Relaxed structures: MgSe0.6875Te0.3125/CdS on InP(001)

Each layer is strained to the substrate's lattice, and an alloy is one quasirandom cell.

A superlattice of the two layers (Cd24Mg24S24Se18Te6), relaxed in r2SCAN:
96
Lattice="8.3226 0 0 0 8.3226 0 0 0 36.5316" pbc="T T T"
Mg 0.091 0.002 0.824
Mg 4.068 -0.001 0.821
Mg 0.003 4.164 0.957
Mg 4.159 4.164 0.952
Se 2.082 8.319 2.416
Se 2.083 4.168 2.466
Se 6.239 4.169 2.473
Te 6.239 8.319 2.464
Mg 2.082 2.06 3.937
Mg 2.091 6.266 3.957
Mg 6.239 2.187 4.088
Mg 6.23 6.139 4.108
Se 0.046 2.068 5.509
Se 4.113 2.068 5.518
Se 0.046 6.259 5.523
Se 4.113 6.261 5.563
Mg 4.039 4.143 7.006
Mg 0.122 4.159 6.974
Mg 0.008 0.007 7.059
Mg 4.151 0.028 7.094
Se 2.062 0.033 8.613
Se 6.259 0.038 8.595
Se 2.065 4.131 8.615
Te 6.257 4.127 8.613
Mg 2.077 6.236 10.065
Mg 1.978 2.091 10.182
Mg 6.24 6.363 10.18
Mg 6.355 1.962 10.308
Se 0.045 2.095 11.893
Te 4.126 2.092 11.895
Te 0.035 6.23 11.893
Te 4.122 6.222 11.895
Mg 0.141 0.11 13.502
Mg 8.321 4.054 13.583
Mg 4.026 8.319 13.628
Mg 4.165 4.155 13.706
Se 2.045 0.016 15.221
Te 6.279 0.014 15.167
Se 2.048 4.141 15.168
Se 6.275 4.143 15.171
Mg 2.076 2.095 16.728
Mg 2.053 6.223 16.69
Mg 6.246 2.185 16.82
Mg 6.264 6.133 16.787
Se 4.135 6.216 18.21
Se 0.024 2.101 18.268
Se 4.136 2.099 18.254
Se 0.024 6.218 18.258
Cd 4.16 8.304 19.84
Cd 0.019 4.163 19.914
Cd 4.14 4.173 19.89
Cd -0.001 8.319 19.865
S 2.086 8.318 21.341
S 6.234 8.317 21.335
S 2.087 4.164 21.392
S 6.234 4.164 21.353
Cd 2.084 2.064 22.832
Cd 6.238 2.075 22.816
Cd 6.24 6.245 22.825
Cd 2.082 6.257 22.84
S 4.165 2.077 24.303
S 8.318 2.077 24.294
S 4.165 6.245 24.307
S 8.318 6.245 24.302
Cd 4.162 0.001 25.778
Cd 8.321 0.002 25.773
Cd -0.001 4.159 25.769
Cd 4.161 4.16 25.773
S 2.079 0.001 27.248
S 6.243 0.001 27.247
S 2.079 4.161 27.248
S 6.243 4.161 27.248
Cd 2.08 2.08 28.722
Cd 6.242 2.079 28.718
Cd 2.079 6.243 28.72
Cd 6.243 6.244 28.716
S 4.163 2.073 30.194
S 8.32 2.073 30.194
S 8.32 6.25 30.194
S 4.163 6.251 30.192
Cd 4.163 0 31.679
Cd 8.32 0 31.679
Cd 4.176 4.163 31.651
Cd 8.307 4.161 31.651
S 2.08 4.162 33.095
S 6.241 4.161 33.142
S 2.08 0.001 33.154
S 6.242 0 33.163
Cd 2.08 2.112 34.591
Cd 6.241 2.088 34.631
Cd 2.08 6.213 34.59
Cd 6.243 6.234 34.63
S 0.016 2.115 36.098
S 4.143 2.114 36.095
S 0.017 6.21 36.094
S 4.144 6.21 36.091
